Relaxed surfaces of BaRu6O12 (P4/n)

Miller indices refer to the conventional cell with roughly a = 10.0 Å, c = 9.5 Å. A slab's termination, or an adsorbate's site, needn't be the most stable one. Unless it was free, the lattice is the bulk crystal's, which may come from another functional.

A (100) slab (4 Ba, 48 O and 24 Ru atoms), relaxed in RPBE with the first 35 atoms held:
76
Lattice="9.5168 0 0 0 10.0452 0 0 0 25.3982" pbc="T T F"
O 0.796 1.024 10.936
O 3.956 0.994 10.915
O 7.145 0.994 10.915
Ru 3.969 9.007 11.245
O 0.795 7.087 11.339
O 7.135 7.069 11.346
Ru 0.787 9.044 11.256
Ru 7.138 9.018 11.261
O 0.796 4.498 11.436
O 3.956 4.519 11.405
O 7.145 4.518 11.405
Ru 2.379 5.872 11.438
Ru 5.547 5.856 11.45
Ru 8.729 5.867 11.413
O 3.966 7.066 11.357
O 2.382 9.111 12.457
O 5.55 9.1 12.455
O 8.722 9.118 12.476
Ba 2.89 2.511 12.923
Ba 8.229 2.511 12.923
O 8.722 5.95 13.37
O 2.382 5.957 13.388
O 5.55 5.968 13.39
O 0.796 0.525 14.409
O 3.956 0.504 14.44
O 7.145 0.504 14.44
Ru 2.379 9.196 14.407
Ru 5.547 9.212 14.395
Ru 8.729 9.201 14.433
O 0.795 7.981 14.507
O 3.966 8.002 14.489
O 7.135 7.999 14.499
Ru 0.787 6.024 14.589
Ru 7.138 6.05 14.585
Ru 3.969 6.061 14.6
O 0.8 0.739 8.342
O 7.126 0.769 8.359
O 3.967 0.904 8.397
Ba 6.792 7.639 8.468
Ba 1.126 7.655 8.464
O 8.718 5.683 9.191
O 2.375 5.597 9.293
O 5.541 5.592 9.301
O 2.354 3.045 9.416
O 5.551 3.046 9.409
O 8.717 3.005 9.415
Ru 3.957 4.24 9.45
Ru 8.729 1.043 9.473
Ru 2.369 1.091 9.478
Ru 5.554 1.102 9.491
Ru 0.767 4.235 9.49
Ru 7.139 4.226 9.455
O 8.719 8.989 9.854
O 2.414 9.103 9.935
O 5.52 9.106 9.934
O 0.791 4.012 14.974
O 3.947 4.036 14.999
O 7.156 4.03 14.996
O 2.373 5.921 15.848
O 5.557 5.916 15.846
O 8.722 5.915 15.84
Ru 0.792 0.835 16.368
Ru 3.968 0.838 16.401
Ru 7.13 0.833 16.401
Ru 2.379 4.012 16.433
Ru 5.552 4.001 16.417
Ru 8.723 4.007 16.434
O 2.385 9.634 16.38
O 5.546 9.629 16.383
O 8.717 9.624 16.405
O 2.375 2.042 16.487
O 5.552 2.038 16.499
O 8.72 2.039 16.488
O 0.792 4.188 17.489
O 3.968 4.174 17.483
O 7.134 4.171 17.485

A (100) slab (4 Ba, 48 O and 24 Ru atoms), relaxed in RPBE with the first 43 atoms held:
76
Lattice="9.5168 0 0 0 10.0452 0 0 0 25.3982" pbc="T T F"
O 0.8 0.739 7.092
O 7.126 0.769 7.109
O 3.967 0.904 7.147
Ba 6.792 7.639 7.218
Ba 1.126 7.655 7.214
O 8.718 5.683 7.941
O 2.375 5.597 8.043
O 5.541 5.592 8.051
Ru 8.729 1.043 8.223
Ru 2.369 1.091 8.228
Ru 5.554 1.102 8.241
O 2.354 3.045 8.166
O 5.551 3.046 8.159
O 8.717 3.005 8.165
Ru 0.767 4.235 8.24
Ru 3.957 4.24 8.2
Ru 7.139 4.226 8.205
O 8.719 8.989 8.604
O 2.414 9.103 8.685
O 5.52 9.106 8.684
O 0.796 1.024 9.686
O 3.956 0.994 9.665
O 7.145 0.994 9.665
Ru 0.787 9.044 10.006
Ru 3.969 9.007 9.995
Ru 7.138 9.018 10.011
O 0.795 7.087 10.089
O 3.966 7.066 10.107
O 7.135 7.069 10.096
O 0.796 4.498 10.186
O 3.956 4.519 10.155
O 7.145 4.518 10.155
Ru 2.379 5.872 10.188
Ru 5.547 5.856 10.2
Ru 8.729 5.867 10.163
O 2.382 9.111 11.207
O 5.55 9.1 11.205
O 8.722 9.118 11.226
Ba 2.89 2.511 11.673
Ba 8.229 2.511 11.673
O 8.722 5.95 12.12
O 2.382 5.957 12.138
O 5.55 5.968 12.14
O 0.795 0.616 12.948
O 3.995 0.549 12.988
O 7.111 0.552 12.992
Ru 2.378 9.247 13.232
Ru 5.553 9.228 13.217
Ru 8.727 9.251 13.245
Ru 0.792 6.02 13.342
Ru 7.137 6.024 13.346
O 0.793 8.016 13.303
O 3.959 8.008 13.307
O 7.146 8.008 13.31
Ru 3.966 6.025 13.355
O 0.793 3.995 13.666
O 3.96 3.999 13.696
O 7.14 3.998 13.693
O 2.374 5.839 14.598
O 5.556 5.827 14.595
O 8.724 5.836 14.592
Ru 0.79 0.678 14.893
Ru 3.966 0.659 14.934
Ru 7.13 0.659 14.938
O 2.374 1.909 15.04
O 8.721 1.91 15.039
O 5.548 1.883 15.113
Ru 2.37 3.908 15.117
Ru 5.552 3.889 15.109
Ru 8.729 3.907 15.115
O 2.367 9.447 15.247
O 5.549 9.418 15.239
O 8.733 9.447 15.255
O 0.79 4.031 16.192
O 3.964 4.008 16.17
O 7.137 4.005 16.171

A (100) slab with N added as an adsorbate (4 Ba, 1 N, 48 O and 24 Ru atoms), relaxed in RPBE with the first 53 atoms held:
77
Lattice="9.5168 0 0 0 10.0452 0 0 0 25.3982" pbc="T T F"
O 0.792 4.188 6.659
O 3.968 4.174 6.665
O 7.134 4.171 6.663
O 5.552 2.038 7.65
Ru 3.968 0.838 7.747
Ru 7.13 0.833 7.747
O 2.375 2.042 7.661
O 8.72 2.039 7.66
Ru 2.379 4.012 7.715
Ru 5.552 4.001 7.732
Ru 8.723 4.007 7.715
O 8.717 9.624 7.743
Ru 0.792 0.835 7.78
O 2.385 9.634 7.768
O 5.546 9.629 7.766
O 2.373 5.921 8.301
O 5.557 5.916 8.303
O 8.722 5.915 8.308
O 3.947 4.036 9.15
O 0.791 4.012 9.174
O 7.156 4.03 9.152
Ru 3.969 6.061 9.548
Ru 0.787 6.024 9.559
Ru 7.138 6.05 9.564
O 0.795 7.981 9.642
O 7.135 7.999 9.649
O 0.796 0.525 9.739
O 3.956 0.504 9.708
O 7.145 0.504 9.708
O 3.966 8.002 9.66
Ru 2.379 9.196 9.741
Ru 8.729 9.201 9.716
Ru 5.547 9.212 9.753
O 8.722 5.95 10.779
O 2.382 5.957 10.76
O 5.55 5.968 10.758
Ba 2.89 2.511 11.226
Ba 8.229 2.511 11.226
O 2.382 9.111 11.691
O 5.55 9.1 11.693
O 8.722 9.118 11.673
O 0.796 4.498 12.712
O 3.956 4.519 12.743
O 7.145 4.518 12.743
Ru 2.379 5.872 12.71
Ru 5.547 5.856 12.698
Ru 8.729 5.867 12.736
O 0.795 7.087 12.81
O 3.966 7.066 12.792
O 7.135 7.069 12.802
Ru 0.787 9.044 12.892
Ru 3.969 9.007 12.903
Ru 7.138 9.018 12.888
O 3.947 0.979 13.345
O 7.17 0.935 13.398
O 0.756 0.976 13.361
O 2.408 9.09 14.226
O 5.518 9.089 14.224
O 8.718 8.979 14.315
Ru 0.74 4.212 14.652
Ru 3.956 4.216 14.689
Ru 8.716 1.007 14.802
Ru 2.367 1.062 14.761
Ru 5.539 1.053 14.76
O 2.341 3.028 14.764
O 2.36 5.555 14.846
O 5.562 5.58 14.789
O 5.55 3.015 14.857
O 8.684 2.994 14.878
O 8.672 5.656 14.86
Ru 7.11 4.269 15.242
Ba 1.134 7.637 15.703
Ba 6.767 7.686 15.763
O 0.796 0.686 15.904
O 7.109 0.701 15.899
O 3.961 0.832 15.855
N 7.114 4.498 16.87

A (100) slab with N added as an adsorbate (4 Ba, 1 N, 48 O and 24 Ru atoms), relaxed in RPBE with the first 53 atoms held:
77
Lattice="9.5168 0 0 0 10.0452 0 0 0 25.3982" pbc="T T F"
O 0.792 4.188 6.659
O 3.968 4.174 6.665
O 7.134 4.171 6.663
O 5.552 2.038 7.65
Ru 3.968 0.838 7.747
Ru 7.13 0.833 7.747
O 2.375 2.042 7.661
O 8.72 2.039 7.66
Ru 2.379 4.012 7.715
Ru 5.552 4.001 7.732
Ru 8.723 4.007 7.715
O 8.717 9.624 7.743
Ru 0.792 0.835 7.78
O 2.385 9.634 7.768
O 5.546 9.629 7.766
O 2.373 5.921 8.301
O 5.557 5.916 8.303
O 8.722 5.915 8.308
O 3.947 4.036 9.15
O 0.791 4.012 9.174
O 7.156 4.03 9.152
Ru 3.969 6.061 9.548
Ru 0.787 6.024 9.559
Ru 7.138 6.05 9.564
O 0.795 7.981 9.642
O 7.135 7.999 9.649
O 0.796 0.525 9.739
O 3.956 0.504 9.708
O 7.145 0.504 9.708
O 3.966 8.002 9.66
Ru 2.379 9.196 9.741
Ru 8.729 9.201 9.716
Ru 5.547 9.212 9.753
O 8.722 5.95 10.779
O 2.382 5.957 10.76
O 5.55 5.968 10.758
Ba 2.89 2.511 11.226
Ba 8.229 2.511 11.226
O 2.382 9.111 11.691
O 5.55 9.1 11.693
O 8.722 9.118 11.673
O 0.796 4.498 12.712
O 3.956 4.519 12.743
O 7.145 4.518 12.743
Ru 2.379 5.872 12.71
Ru 5.547 5.856 12.698
Ru 8.729 5.867 12.736
O 0.795 7.087 12.81
O 3.966 7.066 12.792
O 7.135 7.069 12.802
Ru 0.787 9.044 12.892
Ru 3.969 9.007 12.903
Ru 7.138 9.018 12.888
O 0.805 0.974 13.319
O 3.908 0.971 13.312
O 7.156 0.962 13.343
O 2.408 9.068 14.228
O 5.529 9.075 14.231
O 8.715 8.989 14.309
Ru 2.361 1.043 14.733
O 2.288 3.001 14.748
Ru 0.707 4.207 14.657
Ru 3.894 4.186 14.69
Ru 7.081 4.212 14.701
Ru 5.571 1.045 14.773
Ru 8.666 1.012 14.808
O 5.516 3.024 14.792
O 8.651 2.995 14.81
O 5.454 5.546 14.806
O 2.327 5.559 14.835
O 8.693 5.673 14.937
Ba 6.741 7.487 15.713
Ba 1.086 7.662 15.718
O 3.952 0.852 15.815
O 0.783 0.729 15.859
N 7.113 0.687 15.961
O 7.11 9.98 16.985

A (100) slab (4 Ba, 48 O and 24 Ru atoms), relaxed in RPBE with the first 53 atoms held:
76
Lattice="9.5168 0 0 0 10.0452 0 0 0 25.3982" pbc="T T F"
O 0.792 4.188 6.659
O 3.968 4.174 6.665
O 7.134 4.171 6.663
O 5.552 2.038 7.65
Ru 3.968 0.838 7.747
Ru 7.13 0.833 7.747
O 2.375 2.042 7.661
O 8.72 2.039 7.66
Ru 2.379 4.012 7.715
Ru 5.552 4.001 7.732
Ru 8.723 4.007 7.715
O 8.717 9.624 7.743
Ru 0.792 0.835 7.78
O 2.385 9.634 7.768
O 5.546 9.629 7.766
O 2.373 5.921 8.301
O 5.557 5.916 8.303
O 8.722 5.915 8.308
O 3.947 4.036 9.15
O 0.791 4.012 9.174
O 7.156 4.03 9.152
Ru 3.969 6.061 9.548
Ru 0.787 6.024 9.559
Ru 7.138 6.05 9.564
O 0.795 7.981 9.642
O 7.135 7.999 9.649
O 0.796 0.525 9.739
O 3.956 0.504 9.708
O 7.145 0.504 9.708
O 3.966 8.002 9.66
Ru 2.379 9.196 9.741
Ru 8.729 9.201 9.716
Ru 5.547 9.212 9.753
O 8.722 5.95 10.779
O 2.382 5.957 10.76
O 5.55 5.968 10.758
Ba 2.89 2.511 11.226
Ba 8.229 2.511 11.226
O 2.382 9.111 11.691
O 5.55 9.1 11.693
O 8.722 9.118 11.673
O 0.796 4.498 12.712
O 3.956 4.519 12.743
O 7.145 4.518 12.743
Ru 2.379 5.872 12.71
Ru 5.547 5.856 12.698
Ru 8.729 5.867 12.736
O 0.795 7.087 12.81
O 3.966 7.066 12.792
O 7.135 7.069 12.802
Ru 0.787 9.044 12.892
Ru 3.969 9.007 12.903
Ru 7.138 9.018 12.888
O 3.944 0.971 13.348
O 0.771 0.969 13.366
O 7.17 0.953 13.373
O 2.41 9.086 14.228
O 5.521 9.088 14.228
O 8.721 8.984 14.31
Ru 5.546 1.059 14.748
Ru 0.758 4.201 14.669
Ru 3.947 4.202 14.704
Ru 7.128 4.193 14.701
Ru 8.722 1.011 14.788
Ru 2.369 1.051 14.764
O 2.343 3.012 14.78
O 5.544 3.012 14.782
O 8.707 2.978 14.796
O 2.369 5.569 14.833
O 5.53 5.566 14.821
O 8.71 5.667 14.932
Ba 1.125 7.622 15.688
Ba 6.787 7.603 15.683
O 0.8 0.694 15.911
O 7.112 0.719 15.894
O 3.963 0.847 15.851

A (100) slab (4 Ba, 48 O and 24 Ru atoms), relaxed in RPBE with the first 38 atoms held:
76
Lattice="9.5168 0 0 0 10.0452 0 0 0 25.3982" pbc="T T F"
O 0.8 0.739 7.092
O 7.126 0.769 7.109
O 3.967 0.904 7.147
Ba 6.792 7.639 7.218
Ba 1.126 7.655 7.214
O 8.718 5.683 7.941
O 2.375 5.597 8.043
O 5.541 5.592 8.051
Ru 8.729 1.043 8.223
Ru 2.369 1.091 8.228
Ru 5.554 1.102 8.241
O 2.354 3.045 8.166
O 5.551 3.046 8.159
O 8.717 3.005 8.165
Ru 0.767 4.235 8.24
Ru 3.957 4.24 8.2
Ru 7.139 4.226 8.205
O 8.719 8.989 8.604
O 2.414 9.103 8.685
O 5.52 9.106 8.684
O 0.796 1.024 9.686
O 3.956 0.994 9.665
O 7.145 0.994 9.665
Ru 0.787 9.044 10.006
Ru 3.969 9.007 9.995
Ru 7.138 9.018 10.011
O 0.795 7.087 10.089
O 3.966 7.066 10.107
O 7.135 7.069 10.096
O 0.796 4.498 10.186
O 3.956 4.519 10.155
O 7.145 4.518 10.155
Ru 2.379 5.872 10.188
Ru 5.547 5.856 10.2
Ru 8.729 5.867 10.163
O 2.382 9.111 11.207
O 5.55 9.1 11.205
O 8.722 9.118 11.226
Ba 2.826 2.573 11.605
Ba 8.292 2.578 11.599
O 2.381 5.992 12.122
O 5.549 5.996 12.126
O 8.722 5.978 12.104
O 0.796 0.645 12.931
O 3.986 0.593 12.959
O 7.127 0.595 12.957
Ru 2.382 9.282 13.225
Ru 5.556 9.272 13.207
Ru 8.728 9.284 13.234
Ru 0.791 6.054 13.329
Ru 3.964 6.061 13.341
Ru 7.135 6.057 13.331
O 0.794 8.048 13.302
O 3.964 8.047 13.305
O 7.145 8.044 13.306
O 0.791 4.026 13.639
O 3.946 4.034 13.671
O 7.145 4.033 13.669
O 2.371 5.874 14.584
O 5.553 5.859 14.579
O 8.722 5.87 14.577
Ru 0.776 0.71 14.876
Ru 3.952 0.696 14.902
Ru 7.115 0.694 14.901
O 2.363 1.942 15.017
O 8.704 1.941 15.017
O 5.534 1.92 15.075
Ru 2.371 3.938 15.092
Ru 5.547 3.919 15.08
Ru 8.717 3.936 15.09
O 2.36 9.485 15.238
O 5.539 9.46 15.227
O 8.721 9.483 15.242
O 3.961 4.042 16.148
O 7.129 4.041 16.151
O 0.784 4.055 16.155

A (100) slab (4 Ba, 48 O and 24 Ru atoms), relaxed in RPBE with the first 38 atoms held:
76
Lattice="9.5168 0 0 0 10.0452 0 0 0 25.3982" pbc="T T F"
O 0.792 4.188 6.659
O 3.968 4.174 6.665
O 7.134 4.171 6.663
O 5.552 2.038 7.65
Ru 3.968 0.838 7.747
Ru 7.13 0.833 7.747
O 2.375 2.042 7.661
O 8.72 2.039 7.66
Ru 2.379 4.012 7.715
Ru 5.552 4.001 7.732
Ru 8.723 4.007 7.715
O 8.717 9.624 7.743
Ru 0.792 0.835 7.78
O 2.385 9.634 7.768
O 5.546 9.629 7.766
O 2.373 5.921 8.301
O 5.557 5.916 8.303
O 8.722 5.915 8.308
O 3.947 4.036 9.15
O 0.791 4.012 9.174
O 7.156 4.03 9.152
Ru 3.969 6.061 9.548
Ru 0.787 6.024 9.559
Ru 7.138 6.05 9.564
O 0.795 7.981 9.642
O 7.135 7.999 9.649
O 0.796 0.525 9.739
O 3.956 0.504 9.708
O 7.145 0.504 9.708
O 3.966 8.002 9.66
Ru 2.379 9.196 9.741
Ru 8.729 9.201 9.716
Ru 5.547 9.212 9.753
O 8.722 5.95 10.779
O 2.382 5.957 10.76
O 5.55 5.968 10.758
Ba 2.89 2.511 11.226
Ba 8.229 2.511 11.226
O 2.376 9.13 11.671
O 5.559 9.124 11.677
O 8.722 9.132 11.667
O 0.787 4.443 12.57
O 3.988 4.464 12.601
O 7.132 4.494 12.63
Ru 2.39 5.816 12.769
Ru 5.54 5.824 12.751
Ru 8.731 5.821 12.801
O 3.961 7.064 12.83
Ru 0.793 9.099 12.842
Ru 3.967 9.053 12.849
Ru 7.137 9.095 12.845
O 0.811 7.08 12.896
O 7.131 7.081 12.903
O 0.776 1.034 13.266
O 3.956 1.019 13.269
O 7.165 1.03 13.293
O 2.417 9.169 14.18
O 5.514 9.179 14.182
O 8.726 9.077 14.273
Ru 0.783 4.321 14.533
Ru 3.964 4.328 14.568
Ru 7.141 4.319 14.596
Ru 2.379 1.137 14.674
Ru 8.731 1.105 14.701
Ru 5.546 1.153 14.67
O 2.364 3.107 14.669
O 5.557 3.118 14.713
O 8.726 3.088 14.701
O 2.385 5.654 14.907
O 5.537 5.667 14.899
O 8.736 5.723 14.985
Ba 6.795 7.744 15.656
Ba 1.123 7.752 15.663
O 0.809 0.827 15.821
O 7.121 0.849 15.81
O 3.966 0.966 15.776

A (100) slab with C added as an adsorbate (4 Ba, 1 C, 48 O and 24 Ru atoms), relaxed in RPBE with the first 38 atoms held:
77
Lattice="9.5168 0 0 0 10.0452 0 0 0 25.3982" pbc="T T F"
O 0.792 4.188 6.659
O 3.968 4.174 6.665
O 7.134 4.171 6.663
O 5.552 2.038 7.65
Ru 3.968 0.838 7.747
Ru 7.13 0.833 7.747
O 2.375 2.042 7.661
O 8.72 2.039 7.66
Ru 2.379 4.012 7.715
Ru 5.552 4.001 7.732
Ru 8.723 4.007 7.715
O 8.717 9.624 7.743
Ru 0.792 0.835 7.78
O 2.385 9.634 7.768
O 5.546 9.629 7.766
O 2.373 5.921 8.301
O 5.557 5.916 8.303
O 8.722 5.915 8.308
O 3.947 4.036 9.15
O 0.791 4.012 9.174
O 7.156 4.03 9.152
Ru 3.969 6.061 9.548
Ru 0.787 6.024 9.559
Ru 7.138 6.05 9.564
O 0.795 7.981 9.642
O 7.135 7.999 9.649
O 0.796 0.525 9.739
O 3.956 0.504 9.708
O 7.145 0.504 9.708
O 3.966 8.002 9.66
Ru 2.379 9.196 9.741
Ru 8.729 9.201 9.716
Ru 5.547 9.212 9.753
O 8.722 5.95 10.779
O 2.382 5.957 10.76
O 5.55 5.968 10.758
Ba 2.89 2.511 11.226
Ba 8.229 2.511 11.226
O 2.362 9.103 11.678
O 5.546 9.095 11.684
O 8.715 9.102 11.673
O 0.808 4.379 12.552
O 4.045 4.412 12.601
O 7.154 4.529 12.642
Ru 5.588 5.782 12.688
Ru 2.414 5.76 12.787
Ru 8.728 5.767 12.778
O 3.973 7.012 12.832
O 0.829 7.026 12.901
O 7.149 7.038 12.851
Ru 0.774 9.031 12.854
Ru 3.951 8.994 12.861
Ru 7.124 9.037 12.86
O 0.715 0.946 13.332
O 3.933 0.953 13.317
O 7.138 0.954 13.363
O 2.392 9.083 14.19
O 5.504 9.092 14.183
O 8.692 8.98 14.283
Ru 0.655 4.205 14.507
Ru 3.868 4.222 14.545
O 2.25 2.995 14.645
Ru 2.334 1.034 14.72
Ru 5.487 1.053 14.748
Ru 8.693 1.001 14.784
O 5.511 5.576 14.775
O 5.393 3.013 14.877
O 8.678 2.968 14.873
O 2.309 5.522 14.888
O 8.643 5.623 14.902
Ru 7.042 4.269 15.318
Ba 6.704 7.621 15.723
Ba 1.069 7.671 15.681
O 3.909 0.8 15.829
O 0.76 0.67 15.881
O 7.066 0.711 15.851
C 7.017 4.41 16.967

A (100) slab with C added as an adsorbate (4 Ba, 1 C, 48 O and 24 Ru atoms), relaxed in RPBE with the first 38 atoms held:
77
Lattice="9.5168 0 0 0 10.0452 0 0 0 25.3982" pbc="T T F"
O 0.8 0.739 7.092
O 7.126 0.769 7.109
O 3.967 0.904 7.147
Ba 6.792 7.639 7.218
Ba 1.126 7.655 7.214
O 8.718 5.683 7.941
O 2.375 5.597 8.043
O 5.541 5.592 8.051
Ru 8.729 1.043 8.223
Ru 2.369 1.091 8.228
Ru 5.554 1.102 8.241
O 2.354 3.045 8.166
O 5.551 3.046 8.159
O 8.717 3.005 8.165
Ru 0.767 4.235 8.24
Ru 3.957 4.24 8.2
Ru 7.139 4.226 8.205
O 8.719 8.989 8.604
O 2.414 9.103 8.685
O 5.52 9.106 8.684
O 0.796 1.024 9.686
O 3.956 0.994 9.665
O 7.145 0.994 9.665
Ru 0.787 9.044 10.006
Ru 3.969 9.007 9.995
Ru 7.138 9.018 10.011
O 0.795 7.087 10.089
O 3.966 7.066 10.107
O 7.135 7.069 10.096
O 0.796 4.498 10.186
O 3.956 4.519 10.155
O 7.145 4.518 10.155
Ru 2.379 5.872 10.188
Ru 5.547 5.856 10.2
Ru 8.729 5.867 10.163
O 2.382 9.111 11.207
O 5.55 9.1 11.205
O 8.722 9.118 11.226
Ba 8.283 2.552 11.58
Ba 2.882 2.561 11.673
O 2.362 5.996 12.128
O 5.503 6.003 12.13
O 8.701 5.965 12.1
O 0.843 0.645 12.982
O 4.032 0.58 13.048
O 7.175 0.581 12.987
Ru 2.425 9.284 13.219
Ru 5.604 9.268 13.179
Ru 8.769 9.289 13.214
Ru 0.762 6.103 13.332
Ru 7.085 6.086 13.317
O 3.975 8.039 13.306
O 7.164 8.04 13.297
O 0.804 8.057 13.299
Ru 3.915 6.073 13.373
O 0.784 4.065 13.703
O 6.986 4.063 13.657
O 3.839 4.056 13.808
O 2.317 5.947 14.62
O 5.507 5.918 14.602
O 8.672 5.906 14.562
Ru 0.539 0.782 14.918
Ru 6.854 0.773 14.915
Ru 3.698 0.759 14.98
O 8.466 2.014 15.017
O 5.291 2.002 15.14
Ru 5.532 3.969 15.07
Ru 8.614 3.987 15.08
O 2.118 2.005 15.165
Ru 2.179 4.02 15.177
O 2.169 9.554 15.21
O 5.328 9.555 15.166
O 8.529 9.565 15.19
O 0.539 4.115 16.225
O 7.055 4.126 16.152
O 4.032 4.145 16.787
C 2.962 4.366 17.246

A (100) slab with O added as an adsorbate (4 Ba, 49 O and 24 Ru atoms), relaxed in RPBE with the first 38 atoms held:
77
Lattice="9.5168 0 0 0 10.0452 0 0 0 25.3982" pbc="T T F"
O 0.792 4.188 6.659
O 3.968 4.174 6.665
O 7.134 4.171 6.663
O 5.552 2.038 7.65
Ru 3.968 0.838 7.747
Ru 7.13 0.833 7.747
O 2.375 2.042 7.661
O 8.72 2.039 7.66
Ru 2.379 4.012 7.715
Ru 5.552 4.001 7.732
Ru 8.723 4.007 7.715
O 8.717 9.624 7.743
Ru 0.792 0.835 7.78
O 2.385 9.634 7.768
O 5.546 9.629 7.766
O 2.373 5.921 8.301
O 5.557 5.916 8.303
O 8.722 5.915 8.308
O 3.947 4.036 9.15
O 0.791 4.012 9.174
O 7.156 4.03 9.152
Ru 3.969 6.061 9.548
Ru 0.787 6.024 9.559
Ru 7.138 6.05 9.564
O 0.795 7.981 9.642
O 7.135 7.999 9.649
O 0.796 0.525 9.739
O 3.956 0.504 9.708
O 7.145 0.504 9.708
O 3.966 8.002 9.66
Ru 2.379 9.196 9.741
Ru 8.729 9.201 9.716
Ru 5.547 9.212 9.753
O 8.722 5.95 10.779
O 2.382 5.957 10.76
O 5.55 5.968 10.758
Ba 2.89 2.511 11.226
Ba 8.229 2.511 11.226
O 2.363 9.143 11.677
O 5.552 9.119 11.688
O 8.707 9.13 11.674
O 0.817 4.422 12.587
O 4.019 4.449 12.607
Ru 5.552 5.841 12.687
Ru 2.41 5.806 12.764
Ru 8.752 5.812 12.797
O 3.959 7.058 12.789
O 0.838 7.07 12.858
O 7.142 7.07 12.86
Ru 3.954 9.031 12.866
Ru 0.772 9.071 12.853
Ru 7.123 9.063 12.869
O 7.139 4.528 12.979
O 0.713 0.988 13.331
O 3.924 0.991 13.316
O 7.134 0.992 13.347
O 2.392 9.123 14.188
O 5.506 9.113 14.201
O 8.694 9.018 14.286
Ru 0.635 4.252 14.555
Ru 3.828 4.258 14.569
Ru 2.329 1.078 14.73
Ru 5.49 1.08 14.729
O 2.219 3.041 14.708
O 5.436 5.586 14.717
Ru 8.678 1.041 14.772
O 5.445 3.061 14.847
O 8.596 3.033 14.882
O 2.286 5.59 14.857
O 8.666 5.677 14.876
Ru 7.014 4.26 15.07
Ba 1.071 7.732 15.697
O 3.906 0.847 15.821
O 7.065 0.762 15.837
Ba 6.687 7.529 15.758
O 0.756 0.708 15.874
O 6.968 4.819 16.756

A (100) slab with O added as an adsorbate (4 Ba, 49 O and 24 Ru atoms), relaxed in RPBE with the first 38 atoms held:
77
Lattice="9.5168 0 0 0 10.0452 0 0 0 25.3982" pbc="T T F"
O 0.8 0.739 7.092
O 7.126 0.769 7.109
O 3.967 0.904 7.147
Ba 6.792 7.639 7.218
Ba 1.126 7.655 7.214
O 8.718 5.683 7.941
O 2.375 5.597 8.043
O 5.541 5.592 8.051
Ru 8.729 1.043 8.223
Ru 2.369 1.091 8.228
Ru 5.554 1.102 8.241
O 2.354 3.045 8.166
O 5.551 3.046 8.159
O 8.717 3.005 8.165
Ru 0.767 4.235 8.24
Ru 3.957 4.24 8.2
Ru 7.139 4.226 8.205
O 8.719 8.989 8.604
O 2.414 9.103 8.685
O 5.52 9.106 8.684
O 0.796 1.024 9.686
O 3.956 0.994 9.665
O 7.145 0.994 9.665
Ru 0.787 9.044 10.006
Ru 3.969 9.007 9.995
Ru 7.138 9.018 10.011
O 0.795 7.087 10.089
O 3.966 7.066 10.107
O 7.135 7.069 10.096
O 0.796 4.498 10.186
O 3.956 4.519 10.155
O 7.145 4.518 10.155
Ru 2.379 5.872 10.188
Ru 5.547 5.856 10.2
Ru 8.729 5.867 10.163
O 2.382 9.111 11.207
O 5.55 9.1 11.205
O 8.722 9.118 11.226
Ba 2.746 2.579 11.609
Ba 8.099 2.446 11.765
O 2.378 5.974 12.124
O 5.545 6.005 12.127
O 8.717 5.989 12.106
O 3.98 0.602 12.94
O 0.792 0.65 12.917
Ru 2.383 9.267 13.211
Ru 5.55 9.272 13.182
Ru 8.741 9.277 13.215
O 7.139 0.52 13.291
Ru 0.79 6.065 13.331
Ru 3.954 6.073 13.344
Ru 7.129 6.089 13.329
O 0.826 8.034 13.296
O 3.935 8.041 13.293
O 7.143 8.059 13.277
O 0.767 4.035 13.667
O 3.948 4.043 13.69
O 7.129 4.075 13.706
O 2.365 5.888 14.587
O 5.546 5.912 14.587
O 8.718 5.918 14.582
Ru 0.758 0.741 14.864
Ru 3.966 0.741 14.881
O 2.359 1.968 15.023
O 5.537 1.98 15.126
O 8.689 1.994 15.073
Ru 2.364 3.966 15.115
Ru 5.541 3.985 15.11
Ru 8.711 4.001 15.121
O 2.363 9.522 15.207
O 5.594 9.561 15.171
O 8.675 9.555 15.194
Ru 7.118 0.792 15.524
O 0.78 4.112 16.181
O 3.949 4.108 16.17
O 7.12 4.116 16.169
O 7.151 0.714 17.219

A (100) slab (4 Ba, 48 O and 24 Ru atoms), relaxed in RPBE with the first 38 atoms held:
76
Lattice="9.5168 0 0 0 10.0452 0 0 0 25.3982" pbc="T T F"
O 0.792 4.188 6.659
O 3.968 4.174 6.665
O 7.134 4.171 6.663
O 5.552 2.038 7.65
Ru 3.968 0.838 7.747
Ru 7.13 0.833 7.747
O 2.375 2.042 7.661
O 8.72 2.039 7.66
Ru 2.379 4.012 7.715
Ru 5.552 4.001 7.732
Ru 8.723 4.007 7.715
O 8.717 9.624 7.743
Ru 0.792 0.835 7.78
O 2.385 9.634 7.768
O 5.546 9.629 7.766
O 2.373 5.921 8.301
O 5.557 5.916 8.303
O 8.722 5.915 8.308
O 3.947 4.036 9.15
O 0.791 4.012 9.174
O 7.156 4.03 9.152
Ru 3.969 6.061 9.548
Ru 0.787 6.024 9.559
Ru 7.138 6.05 9.564
O 0.795 7.981 9.642
O 7.135 7.999 9.649
O 0.796 0.525 9.739
O 3.956 0.504 9.708
O 7.145 0.504 9.708
O 3.966 8.002 9.66
Ru 2.379 9.196 9.741
Ru 8.729 9.201 9.716
Ru 5.547 9.212 9.753
O 8.722 5.95 10.779
O 2.382 5.957 10.76
O 5.55 5.968 10.758
Ba 2.89 2.511 11.226
Ba 8.229 2.511 11.226
O 2.342 9.133 11.674
O 5.526 9.128 11.678
O 8.691 9.137 11.668
O 0.805 4.453 12.605
O 4.003 4.466 12.625
O 7.163 4.498 12.634
Ru 5.546 5.819 12.744
Ru 2.396 5.815 12.775
Ru 8.733 5.826 12.799
O 3.963 7.064 12.823
Ru 0.75 9.093 12.845
Ru 7.095 9.094 12.846
O 0.811 7.082 12.889
O 7.127 7.085 12.894
Ru 3.925 9.046 12.851
O 0.691 1.016 13.295
O 3.88 1.005 13.291
O 7.091 1.02 13.311
O 2.369 9.149 14.186
O 5.468 9.163 14.18
O 8.673 9.061 14.273
Ru 0.542 4.294 14.56
Ru 3.721 4.294 14.577
Ru 6.892 4.288 14.58
Ru 2.286 1.11 14.701
Ru 5.451 1.127 14.698
Ru 8.629 1.083 14.731
O 2.127 3.076 14.707
O 5.323 3.086 14.735
O 8.49 3.064 14.733
O 2.21 5.625 14.891
O 5.355 5.632 14.868
O 8.588 5.706 14.962
Ba 6.713 7.67 15.635
Ba 1.049 7.767 15.675
O 0.703 0.789 15.845
O 7.015 0.809 15.83
O 3.863 0.921 15.8
